Relaxed structures: Pnnm FeAs2(001) on R-3 CaSnF6(01-12)

1 cell of FeAs2(001) on 1 of CaSnF6(01-12), with [100] along [2-1-10]; the film is strained by −1.1% and −1.2% in the plane and +0.6% along its normal. The learned potential PET-MAD placed the film on the substrate, for up to three pairs of terminations. DFT then relaxed up to 6 Å on each side of the interface, with the rest of the substrate held and the rest of the film rigid, and the same atoms of each slab alone.

The strained slab of Pnnm FeAs2(001) alone (32 As and 16 Fe atoms), relaxed in r2SCAN+rVV10:
48
Lattice="5.1763 0 0 0 5.8886 0 0 0 34.56" pbc="T T F"
As 1.205 0.15 6.5
As 4.565 4.298 6.5
Fe 0.297 2.224 6.586
As 3.824 1.408 7.89
As 1.945 3.04 7.891
Fe 2.885 5.169 7.905
As 1.222 0.091 9.36
Fe 0.296 2.224 9.377
As 4.547 4.357 9.36
As 3.808 1.414 10.801
As 1.959 3.035 10.803
Fe 2.884 5.169 10.795
As 1.223 0.088 12.241
Fe 0.293 2.223 12.24
As 4.551 4.364 12.238
As 3.807 1.415 13.679
As 1.958 3.027 13.683
Fe 2.886 5.167 13.68
As 1.223 0.088 15.123
Fe 0.293 2.223 15.122
As 4.551 4.364 15.119
As 3.807 1.415 16.56
As 1.958 3.027 16.564
Fe 2.886 5.167 16.561
As 1.223 0.088 18.004
Fe 0.293 2.223 18.003
As 4.551 4.364 18
As 3.807 1.415 19.442
As 1.958 3.027 19.445
Fe 2.886 5.167 19.442
As 1.223 0.088 20.886
Fe 0.293 2.223 20.885
As 4.551 4.364 20.882
As 3.807 1.415 22.323
As 1.958 3.027 22.327
Fe 2.886 5.167 22.324
As 1.225 0.087 23.762
Fe 0.294 2.223 23.754
As 4.546 4.36 23.762
As 3.81 1.405 25.197
As 1.962 3.034 25.198
Fe 2.884 5.166 25.166
As 1.22 0.094 26.671
Fe 0.298 2.221 26.651
As 4.554 4.348 26.671
Fe 2.885 5.163 27.917
As 3.79 1.345 28.049
As 1.989 3.085 28.05
